Relaxed structures from a DFT study of interstitial Li at the coherent twin boundary on (111) in GaAs (F-43m); a rotation twin

They can include metastable forms, forms that only their symmetry keeps from distorting, and reference structures, such as a clean host or a free molecule. Many lattices were held, and may come from another functional. Learned potentials proposed many of the starting structures, and made any amorphous part.

A periodic cell with the fault and a point defect at one site (120 As, 120 Ga and 1 Li atoms, charge +1), relaxed in r2SCAN:
241
Lattice="12.0318 -6.9465 0 0 13.8931 0 0 0 32.7749" pbc="T T T"
As 6.021 -3.472 2.432
As 10.01 -3.459 2.406
As 4.022 -0.003 2.428
As 8.027 0.003 2.432
As 2.036 3.487 2.405
As 6.025 3.474 2.433
As 10.033 3.471 2.432
As 4.02 6.948 2.432
As 8.025 6.944 2.428
As 0.008 6.953 2.429
As 2.014 10.418 2.432
As 0.008 13.867 2.403
Ga 0.008 2.316 3.076
Ga 2.021 -1.16 3.24
Ga 10.036 -1.148 3.24
Ga 4.025 2.309 3.24
Ga 2.011 5.798 3.24
Ga 10.026 5.787 3.24
Ga 8.022 9.256 3.24
Ga 6.027 -1.159 3.25
Ga 8.029 2.317 3.252
Ga 6.021 5.787 3.251
Ga 0.008 9.267 3.25
Ga 4.018 9.262 3.252
As 0.004 2.313 5.537
As 6.018 -1.159 5.707
As 10.015 -1.149 5.703
As 4.029 2.321 5.703
As 8.025 2.314 5.71
As 2.022 5.798 5.703
As 6.02 5.787 5.708
As 10.029 5.77 5.702
As 0.003 9.261 5.708
As 4.013 9.259 5.71
As 8.007 9.267 5.702
As 2.01 12.717 5.702
Ga 4.021 -2.322 6.54
Ga 8.018 -2.314 6.539
Ga 2.038 1.139 6.475
Ga 6.027 1.151 6.54
Ga 10.03 1.166 6.541
Ga 4.019 4.633 6.539
Ga 8.017 4.626 6.54
Ga 0.002 4.663 6.473
Ga 2.007 8.112 6.541
Ga 6.011 8.097 6.541
Ga 9.999 8.086 6.473
Ga 0.004 11.57 6.539
Li 0 2.314 7.841
As 10.052 -5.777 9.033
As 8.009 -2.314 9.005
As 12.03 -2.348 9.032
As 10.025 1.149 9.009
As 1.977 1.168 9.034
As 6.009 1.157 9.008
As 4.019 4.633 9.005
As 8.025 4.63 9.008
As 12.031 4.617 9.005
As 2.004 8.095 9.009
As 6.02 8.104 9.009
As 4.005 11.577 9.008
Ga 8.017 -4.621 9.833
Ga 6.004 -1.156 9.837
Ga 10.009 -1.166 9.832
Ga 4.012 2.326 9.832
Ga 8.018 2.312 9.835
Ga 12.03 2.302 9.837
Ga 2.018 5.78 9.832
Ga 6.023 5.79 9.837
Ga 10.035 5.775 9.833
Ga 4.009 9.258 9.835
Ga 1.994 12.72 9.833
Ga 12.03 -4.634 10.154
As 6.01 -1.161 12.286
As 10.023 -1.158 12.285
As 4.009 2.31 12.286
As 8.017 2.313 12.285
As 12.027 2.311 12.286
As 2 5.788 12.286
As 6.013 5.786 12.286
As 10.02 5.786 12.286
As 4.007 9.26 12.285
As 8.014 9.257 12.286
As 2.003 12.731 12.287
As 12.027 -4.633 12.513
Ga 4.007 -0.005 13.112
Ga 8.013 -0.001 13.106
Ga 12.026 -0.002 13.113
Ga 6.015 3.471 13.108
Ga 10.021 3.467 13.107
Ga 4.009 6.945 13.106
Ga 8.014 6.942 13.112
Ga 2.001 10.412 13.108
Ga 6.008 10.418 13.109
Ga 9.971 -3.448 13.162
Ga 2.051 3.499 13.162
Ga 12.027 6.886 13.162
As 10.006 -3.468 15.6
As 4.005 -0.004 15.562
As 8.013 -0.003 15.558
As 12.025 -0.003 15.562
As 2.014 3.479 15.6
As 6.01 3.471 15.559
As 10.021 3.469 15.559
As 4.005 6.944 15.559
As 8.014 6.943 15.562
As 12.025 6.928 15.6
As 1.998 10.415 15.56
As 6.008 10.418 15.561
Ga 7.999 -2.309 16.401
Ga 12.025 -2.312 16.393
Ga 2.005 1.151 16.393
Ga 6.01 1.156 16.379
Ga 10.017 1.154 16.38
Ga 4.019 4.638 16.401
Ga 8.016 4.626 16.38
Ga 12.025 4.611 16.4
Ga 2 8.1 16.381
Ga 6.008 8.103 16.38
Ga 10.013 8.097 16.392
Ga 4.001 11.572 16.381
As 8.01 -2.312 18.846
As 12.027 -2.315 18.841
As 2.003 1.155 18.841
As 6.012 1.158 18.831
As 10.021 1.156 18.831
As 4.013 4.634 18.847
As 8.018 4.63 18.831
As 12.027 4.622 18.846
As 2.001 8.103 18.833
As 6.011 8.104 18.832
As 10.02 8.102 18.841
As 4.005 11.576 18.833
Ga 8.017 2.315 19.65
Ga 12.027 -4.633 19.653
Ga 6.005 -1.155 19.656
Ga 10.02 -1.157 19.654
Ga 4.009 2.315 19.653
Ga 12.027 2.307 19.657
Ga 2.002 5.789 19.654
Ga 6.017 5.791 19.657
Ga 10.022 5.785 19.654
Ga 4.006 9.261 19.651
Ga 8.013 9.262 19.654
Ga 2.001 12.732 19.654
As 8.018 -4.629 22.104
As 12.03 -4.632 22.104
As 6.012 -1.156 22.106
As 10.025 -1.156 22.104
As 4.01 2.317 22.103
As 8.02 2.317 22.101
As 2.005 5.79 22.105
As 6.018 5.79 22.106
As 10.025 5.788 22.104
As -0.001 9.258 22.106
As 4.009 9.262 22.102
As 2.004 12.735 22.104
Ga 6.013 -3.472 22.927
Ga 10.025 -3.472 22.922
Ga 4.008 0.002 22.924
Ga 8.019 0.001 22.923
Ga 12.03 -0.003 22.929
Ga 2.004 3.474 22.923
Ga 6.016 3.474 22.926
Ga 10.026 3.472 22.923
Ga 4.011 6.947 22.923
Ga 8.022 6.948 22.925
Ga 2.004 10.419 22.923
Ga -0.001 13.892 22.926
As 6.018 -3.471 25.393
As 10.029 -3.472 25.39
As 0.003 0.001 25.393
As 4.012 0.003 25.39
As 8.023 0.002 25.39
As 2.008 3.474 25.391
As 6.02 3.475 25.393
As 10.03 3.474 25.391
As 0.004 6.946 25.394
As 4.015 6.948 25.391
As 8.025 6.949 25.391
As 2.008 10.42 25.391
Ga 8.024 -4.629 26.206
Ga 2.009 -1.157 26.206
Ga 6.017 -1.155 26.205
Ga 10.029 -1.156 26.206
Ga 0.003 2.317 26.206
Ga 4.015 2.318 26.207
Ga 8.025 2.317 26.207
Ga 2.011 5.79 26.207
Ga 6.021 5.791 26.206
Ga 10.03 5.79 26.207
Ga 0.004 9.262 26.205
Ga 4.014 9.264 26.208
As 8.026 -4.628 28.66
As 2.011 -1.157 28.66
As 6.018 -1.154 28.659
As 10.031 -1.156 28.66
As 0.006 2.317 28.66
As 4.018 2.318 28.661
As 8.027 2.317 28.661
As 2.012 5.791 28.661
As 6.025 5.792 28.659
As 10.033 5.789 28.66
As 0.006 9.26 28.659
As 4.017 9.264 28.662
Ga 10.031 -5.787 29.469
Ga 4.016 -2.313 29.473
Ga 8.023 -2.311 29.468
Ga 2.013 1.159 29.47
Ga 6.022 1.16 29.474
Ga 10.032 1.159 29.473
Ga 0.006 4.634 29.47
Ga 4.021 4.635 29.468
Ga 8.029 4.632 29.474
Ga 2.013 8.106 29.474
Ga 6.022 8.107 29.474
Ga 0.007 11.575 29.467
As 10.032 -5.788 31.927
As 4.019 -2.315 31.932
As 8.021 -2.309 31.924
As 2.014 1.158 31.927
As 6.024 1.16 31.933
As 10.034 1.158 31.932
As 0.008 4.634 31.928
As 4.027 4.637 31.925
As 8.03 4.631 31.933
As 2.015 8.105 31.933
As 6.024 8.107 31.932
As 0.008 11.568 31.924
Ga 6.023 -3.472 32.747
Ga 10.025 -3.467 32.722
Ga 4.02 0.001 32.741
Ga 8.029 0.003 32.745
Ga 2.022 3.48 32.722
Ga 6.026 3.474 32.747
Ga 10.034 3.473 32.745
Ga 0.009 6.949 32.743
Ga 4.021 6.949 32.746
Ga 8.028 6.947 32.741
Ga 2.016 10.42 32.746
Ga 0.007 13.883 32.719

A periodic cell with the fault and a point defect at one site (120 As, 120 Ga and 1 Li atoms, charge +1), relaxed in r2SCAN:
241
Lattice="12.0318 -6.9465 0 0 13.8931 0 0 0 32.7749" pbc="T T T"
Ga 6.021 -3.474 -0.001
Ga 2.008 3.48 -0.003
Ga 10.025 3.472 -0.003
Li 2.013 -1.137 0.816
As 6.024 -3.478 2.448
As 10.03 -3.473 2.446
As 0.004 -0.001 2.441
As 4.009 -0.001 2.44
As 8.022 0 2.445
As 2.007 3.482 2.446
As 6.016 3.473 2.447
As 10.021 3.469 2.446
As 0.001 6.949 2.446
As 4.012 6.948 2.446
As 8.024 6.946 2.447
As 2.007 10.424 2.44
Ga 8.03 -4.634 3.274
Ga 6.024 -1.168 3.268
Ga 10.028 -1.157 3.272
Ga 0.008 2.327 3.269
Ga 4.006 2.327 3.268
Ga 8.016 2.312 3.273
Ga 12.021 2.316 3.268
Ga 2.007 5.797 3.273
Ga 6.018 5.79 3.273
Ga 10.022 5.778 3.269
Ga 4.024 9.262 3.269
Ga 2.006 -1.158 3.4
As 8.024 -4.631 5.721
As 12.03 -4.63 5.718
As 6.019 -1.155 5.717
As 10.028 -1.157 5.719
As 4.015 2.316 5.717
As 8.023 2.315 5.72
As 2.007 5.789 5.72
As 6.018 5.789 5.72
As 10.027 5.791 5.718
As 0.003 9.259 5.717
As 4.011 9.259 5.718
As 2.007 -1.157 5.8
Ga 10.027 -5.788 6.55
Ga 8.025 -2.315 6.546
Ga 10.027 1.157 6.547
Ga 0.001 4.634 6.547
Ga 4.013 4.634 6.547
Ga 8.021 4.631 6.547
Ga 6.019 8.104 6.547
Ga 4.037 -2.329 6.563
Ga 2.007 1.185 6.563
Ga 6.019 1.16 6.55
Ga 12.011 4.617 6.563
Ga 2.007 8.103 6.551
As 10.028 -5.789 9.012
As 4.016 -2.318 9.022
As 8.022 -2.315 9.01
As 2.006 1.162 9.021
As 6.016 1.158 9.012
As 10.028 1.158 9.01
As 0.001 4.631 9.01
As 4.011 4.631 9.01
As 8.021 4.631 9.01
As 12.029 4.629 9.022
As 2.006 8.105 9.013
As 6.017 8.104 9.01
Ga 8.022 -4.631 9.832
Ga 12.029 -4.628 9.837
Ga 2.006 -1.158 9.834
Ga 6.02 -1.156 9.837
Ga 10.027 -1.158 9.832
Ga 4.013 2.318 9.837
Ga 8.022 2.316 9.833
Ga 2.006 5.788 9.833
Ga 6.016 5.789 9.832
Ga 10.023 5.79 9.838
Ga 0 9.259 9.838
Ga 4.012 9.258 9.838
As 8.022 -4.631 12.282
As 2.006 -1.158 12.284
As 6.018 -1.157 12.286
As 10.028 -1.158 12.282
As 0 2.316 12.286
As 4.012 2.316 12.286
As 8.022 2.316 12.283
As 2.006 5.789 12.283
As 6.016 5.789 12.282
As 10.026 5.789 12.286
As 0.001 9.261 12.287
As 4.012 9.261 12.286
Ga 6.017 -3.474 13.1
Ga 10.026 -3.473 13.102
Ga 0 0 13.1
Ga 4.012 0 13.101
Ga 8.023 0 13.102
Ga 2.006 3.474 13.102
Ga 6.017 3.474 13.1
Ga 10.026 3.473 13.102
Ga 0.001 6.945 13.1
Ga 4.011 6.945 13.102
Ga 8.02 6.947 13.102
Ga 2.006 10.419 13.102
As 6.016 -3.474 15.554
As 10.027 -3.474 15.555
As 0 -0.001 15.553
As 4.011 -0.001 15.554
As 8.022 -0.001 15.555
As 2.006 3.473 15.555
As 6.016 3.473 15.553
As 10.027 3.472 15.555
As 0 6.945 15.553
As 4.011 6.945 15.555
As 8.021 6.946 15.555
As 2.006 10.419 15.555
Ga 10.027 -5.79 16.369
Ga 4.011 -2.317 16.37
Ga 8.021 -2.317 16.371
Ga 2.005 1.156 16.37
Ga 6.016 1.158 16.369
Ga 10.027 1.156 16.371
Ga 0 4.63 16.371
Ga 4.011 4.63 16.371
Ga 8.021 4.63 16.371
Ga 2.005 8.103 16.37
Ga 6.016 8.104 16.371
Ga 0 11.577 16.37
As 10.027 -5.79 18.825
As 4.011 -2.316 18.825
As 8.022 -2.316 18.826
As 2.005 1.157 18.825
As 6.017 1.157 18.825
As 10.027 1.157 18.826
As 0 4.63 18.826
As 4.011 4.63 18.826
As 8.021 4.63 18.826
As 2.006 8.103 18.825
As 6.016 8.104 18.826
As 0 11.576 18.826
Ga 8.022 -4.632 19.64
Ga 2.005 -1.159 19.639
Ga 6.016 -1.158 19.639
Ga 10.027 -1.159 19.64
Ga 0 2.314 19.639
Ga 4.011 2.314 19.639
Ga 8.021 2.315 19.64
Ga 2.005 5.788 19.64
Ga 6.016 5.788 19.64
Ga 10.026 5.788 19.639
Ga 0 9.261 19.639
Ga 4.01 9.261 19.639
As 8.022 -4.632 22.095
As 2.006 -1.159 22.095
As 6.016 -1.157 22.094
As 10.026 -1.158 22.096
As 0 2.315 22.095
As 4.011 2.314 22.094
As 8.022 2.314 22.096
As 2.006 5.787 22.096
As 6.016 5.788 22.096
As 10.026 5.788 22.094
As 0.001 9.261 22.095
As 4.01 9.261 22.094
Ga 6.015 -3.474 22.909
Ga 10.027 -3.474 22.915
Ga 4.011 -0.001 22.914
Ga 8.021 -0.001 22.916
Ga 2.005 3.471 22.913
Ga 6.015 3.472 22.913
Ga 10.027 3.473 22.913
Ga 0 6.946 22.913
Ga 4.011 6.946 22.915
Ga 8.021 6.945 22.915
Ga 2.006 10.418 22.914
Ga 0 13.892 22.91
As 6.015 -3.473 25.381
As 10.027 -3.474 25.388
As -0.001 0 25.384
As 4.012 0 25.387
As 8.022 -0.001 25.388
As 2.006 3.472 25.384
As 6.015 3.473 25.386
As 10.028 3.474 25.384
As 0 6.947 25.386
As 4.011 6.947 25.388
As 8.022 6.946 25.388
As 2.006 10.419 25.387
Ga 8.019 -4.63 26.196
Ga 2.005 -1.157 26.193
Ga 6.016 -1.16 26.2
Ga 10.028 -1.158 26.201
Ga 0.002 2.315 26.2
Ga 4.01 2.315 26.2
Ga 8.023 2.317 26.196
Ga 2.006 5.787 26.196
Ga 6.016 5.788 26.201
Ga 10.028 5.788 26.2
Ga 0 9.263 26.2
Ga 4.013 9.264 26.2
As 8.015 -4.627 28.654
As 2.006 -1.158 28.654
As 6.017 -1.162 28.661
As 10.029 -1.158 28.66
As 0.004 2.316 28.661
As 4.009 2.317 28.661
As 8.029 2.32 28.653
As 2.006 5.781 28.654
As 6.017 5.788 28.66
As 10.028 5.786 28.661
As -0.001 9.263 28.661
As 4.015 9.264 28.661
Ga 10.022 -5.786 29.447
Ga 6.023 1.16 29.446
Ga 2.007 8.099 29.447
Ga 4.007 -2.312 29.47
Ga 8.026 -2.314 29.476
Ga 2.007 1.152 29.469
Ga 10.028 1.156 29.474
Ga 0 4.632 29.475
Ga 4.014 4.632 29.475
Ga 8.021 4.632 29.475
Ga 6.018 8.102 29.475
Ga 0.006 11.58 29.469
As 9.963 -5.75 31.91
As 4.008 -2.311 31.943
As 8.015 -2.309 31.936
As 2.007 1.154 31.942
As 6.084 1.197 31.909
As 10.038 1.162 31.934
As 0.001 4.622 31.936
As 4.014 4.623 31.935
As 8.031 4.638 31.936
As 2.007 8.034 31.91
As 6.009 8.11 31.935
As 0.006 11.582 31.943
Ga 11.925 -6.883 32.718
Ga 4.123 0.064 32.716
Ga 2.007 10.302 32.719
Ga 10.021 -3.449 32.771
Ga 8.048 -0.004 32.77
Ga 12.019 -0.017 32.77
Ga 6.026 3.499 32.771
Ga 4.029 6.931 32.77
Ga 7.999 6.943 32.771

A periodic cell with the fault and a point defect at one site (120 As, 120 Ga and 1 Li atoms, charge +1), relaxed in r2SCAN:
241
Lattice="12.0318 -6.9465 0 0 13.8931 0 0 0 32.7749" pbc="T T T"
As 12.03 -6.943 2.438
As 6.015 -3.473 2.438
As 10.027 -3.475 2.438
As 4.012 0.003 2.438
As 8.015 0.004 2.43
As 2.005 3.474 2.431
As 6.015 3.471 2.439
As 10.026 3.473 2.437
As 0.003 6.947 2.439
As 4.007 6.947 2.437
As 8.028 6.951 2.429
As 2.005 10.414 2.43
Ga 10.022 -1.154 3.227
Ga 0.006 2.319 3.249
Ga 4.006 2.319 3.25
Ga 2.006 5.783 3.249
Ga 6.022 5.793 3.225
Ga 2.006 12.731 3.227
Ga 8.02 -4.63 3.251
Ga 6.016 -1.159 3.251
Ga 8.023 2.317 3.25
Ga 10.027 5.788 3.25
Ga -0.001 9.264 3.251
Ga 4.012 9.263 3.251
As 8.029 -4.626 5.709
As 6.01 -1.153 5.709
As 9.979 -1.128 5.688
As 0.006 2.321 5.721
As 4.005 2.321 5.722
As 8.015 2.32 5.709
As 2.005 5.782 5.721
As 6.066 5.819 5.686
As 10.034 5.793 5.709
As 0.001 9.256 5.709
As 4.011 9.255 5.709
As 2.007 12.682 5.688
Ga 10.027 -5.789 6.545
Ga 8.005 -2.318 6.541
Ga 11.951 -2.268 6.499
Ga 2.006 1.068 6.499
Ga 6.018 1.158 6.545
Ga 10.022 1.177 6.54
Ga 8.04 4.628 6.54
Ga 12.022 4.619 6.54
Ga 4.095 4.681 6.497
Ga 2.007 8.107 6.545
Ga 6.024 8.123 6.541
Ga 4.024 11.564 6.541
Li 2.014 3.487 7.774
As 4.018 -2.317 9.007
As 8.017 -2.319 9.008
As 12.014 -2.304 9.013
As 2.006 1.139 9.012
As 6.026 1.153 9.01
As 10.029 1.165 9.007
As 4.032 4.644 9.013
As 8.028 4.627 9.007
As 12.027 4.63 9.006
As 2.007 8.116 9.01
As 6.017 8.112 9.007
As 10.018 8.099 9.01
Ga 8.021 -4.63 9.843
Ga 6.017 -1.159 9.843
Ga 9.99 -1.135 9.849
Ga 8.024 2.316 9.843
Ga 6.055 5.811 9.849
Ga 10.027 5.787 9.843
Ga 0 9.264 9.843
Ga 4.012 9.263 9.842
Ga 2.006 12.695 9.847
Ga 12.007 -4.645 9.854
Ga 4.037 2.303 9.854
Ga 2.006 5.819 9.855
As 8.02 -4.631 12.289
As 2.007 -1.155 12.291
As 6.019 -1.159 12.289
As 10.03 -1.158 12.292
As 0.002 2.316 12.295
As 4.012 2.317 12.294
As 8.025 2.316 12.289
As 2.007 5.789 12.295
As 6.017 5.789 12.291
As 10.027 5.788 12.289
As 0.001 9.264 12.289
As 4.013 9.265 12.289
Ga 6.017 -3.473 13.113
Ga 10.023 -3.475 13.11
Ga 4.015 -0.003 13.11
Ga 8.021 0.001 13.111
Ga 2.006 3.473 13.112
Ga 6.022 3.472 13.111
Ga 10.028 3.473 13.113
Ga 8.024 6.947 13.111
Ga 12.029 6.944 13.111
Ga 0 6.952 13.112
Ga 4.013 6.952 13.11
Ga 2.007 10.419 13.11
As 6.017 -3.473 15.561
As 10.027 -3.473 15.56
As 0.001 0 15.56
As 4.012 0 15.559
As 8.023 0 15.56
As 2.006 3.473 15.561
As 6.017 3.473 15.56
As 10.028 3.473 15.562
As 0.001 6.947 15.561
As 4.012 6.947 15.56
As 8.022 6.946 15.561
As 2.007 10.421 15.56
Ga 10.026 -5.789 16.38
Ga 4.011 -2.316 16.381
Ga 8.022 -2.316 16.381
Ga 2.006 1.157 16.38
Ga 6.017 1.157 16.38
Ga 10.027 1.158 16.381
Ga 0 4.631 16.38
Ga 4.012 4.631 16.38
Ga 8.022 4.631 16.381
Ga 2.006 8.105 16.38
Ga 6.016 8.104 16.381
Ga 0.001 11.577 16.38
As 10.026 -5.789 18.831
As 4.011 -2.315 18.832
As 8.022 -2.316 18.832
As 2.006 1.158 18.831
As 6.017 1.157 18.831
As 10.027 1.157 18.832
As 0 4.631 18.832
As 4.011 4.631 18.831
As 8.021 4.631 18.832
As 2.006 8.104 18.831
As 6.016 8.104 18.832
As 0 11.578 18.832
Ga 8.02 -4.631 19.65
Ga 2.005 -1.158 19.649
Ga 6.016 -1.158 19.649
Ga 0 2.315 19.649
Ga 4.011 2.315 19.649
Ga 8.021 2.315 19.65
Ga 2.005 5.789 19.649
Ga 6.016 5.788 19.65
Ga 10.026 5.789 19.649
Ga 0 9.262 19.649
Ga 4.01 9.262 19.65
Ga 10.027 -1.158 19.65
As 8.02 -4.631 22.102
As 2.004 -1.158 22.101
As 6.016 -1.159 22.102
As 10.027 -1.158 22.102
As -0.001 2.315 22.101
As 4.011 2.315 22.101
As 8.021 2.315 22.102
As 2.004 5.789 22.101
As 6.015 5.788 22.101
As 10.026 5.789 22.101
As 0 9.261 22.101
As 4.01 9.262 22.101
Ga 6.015 -3.474 22.925
Ga 10.026 -3.474 22.923
Ga -0.001 -0.001 22.925
Ga 4.01 -0.001 22.922
Ga 8.021 -0.001 22.923
Ga 2.005 3.472 22.921
Ga 6.015 3.473 22.925
Ga 10.026 3.473 22.922
Ga -0.001 6.946 22.926
Ga 4.01 6.946 22.923
Ga 8.02 6.946 22.923
Ga 2.005 10.419 22.923
As 10.025 -3.473 25.392
As 4.01 -0.001 25.391
As 8.02 -0.001 25.392
As 2.005 3.472 25.39
As 6.015 3.473 25.393
As 10.026 3.473 25.391
As -0.001 6.946 25.394
As 4.01 6.946 25.392
As 8.02 6.946 25.392
As 12.03 6.946 25.393
As 2.004 10.419 25.391
As 6.015 10.419 25.393
Ga 8.021 -4.632 26.209
Ga 2.005 -1.158 26.208
Ga 6.015 -1.158 26.209
Ga 10.026 -1.158 26.209
Ga 0 2.316 26.207
Ga 4.01 2.315 26.207
Ga 8.021 2.315 26.209
Ga 2.005 5.788 26.208
Ga 6.015 5.788 26.209
Ga 10.026 5.788 26.209
Ga -0.001 9.262 26.209
Ga 4.01 9.262 26.209
As 12.03 -4.631 28.663
As 6.014 -1.159 28.665
As 10.024 -1.157 28.665
As 4.008 2.316 28.663
As 8.02 2.316 28.665
As 12.029 2.316 28.665
As 2.003 5.788 28.663
As 6.014 5.789 28.665
As 10.024 5.788 28.665
As 4.009 9.263 28.665
As 8.018 9.262 28.665
As 2.003 12.735 28.664
Ga 10.025 -5.788 29.474
Ga 4.009 -2.314 29.479
Ga 8.02 -2.316 29.479
Ga 12.03 -2.315 29.476
Ga 2.004 1.158 29.476
Ga 6.014 1.158 29.475
Ga 10.025 1.158 29.479
Ga 4.009 4.631 29.476
Ga 8.019 4.631 29.478
Ga 12.029 4.631 29.478
Ga 2.004 8.104 29.475
Ga 6.013 8.104 29.479
As 10.027 -5.788 31.933
As 4.01 -2.314 31.939
As 8.02 -2.317 31.939
As 12.03 -2.315 31.936
As 2.004 1.157 31.936
As 6.014 1.159 31.934
As 10.026 1.158 31.939
As 4.01 4.631 31.936
As 8.019 4.63 31.938
As 12.03 4.633 31.938
As 2.003 8.103 31.934
As 6.013 8.104 31.939
Ga 10.027 -3.474 32.75
Ga 4.011 0.003 32.75
Ga 8.018 0.001 32.745
Ga 2.005 3.474 32.742
Ga 4.007 6.946 32.749
Ga 8.023 6.948 32.744
Ga 2.005 10.418 32.745
Ga 12.03 -6.944 32.75
Ga 6.015 -3.473 32.752
Ga 6.014 3.472 32.751
Ga 10.026 3.474 32.751
Ga 0.001 6.947 32.752
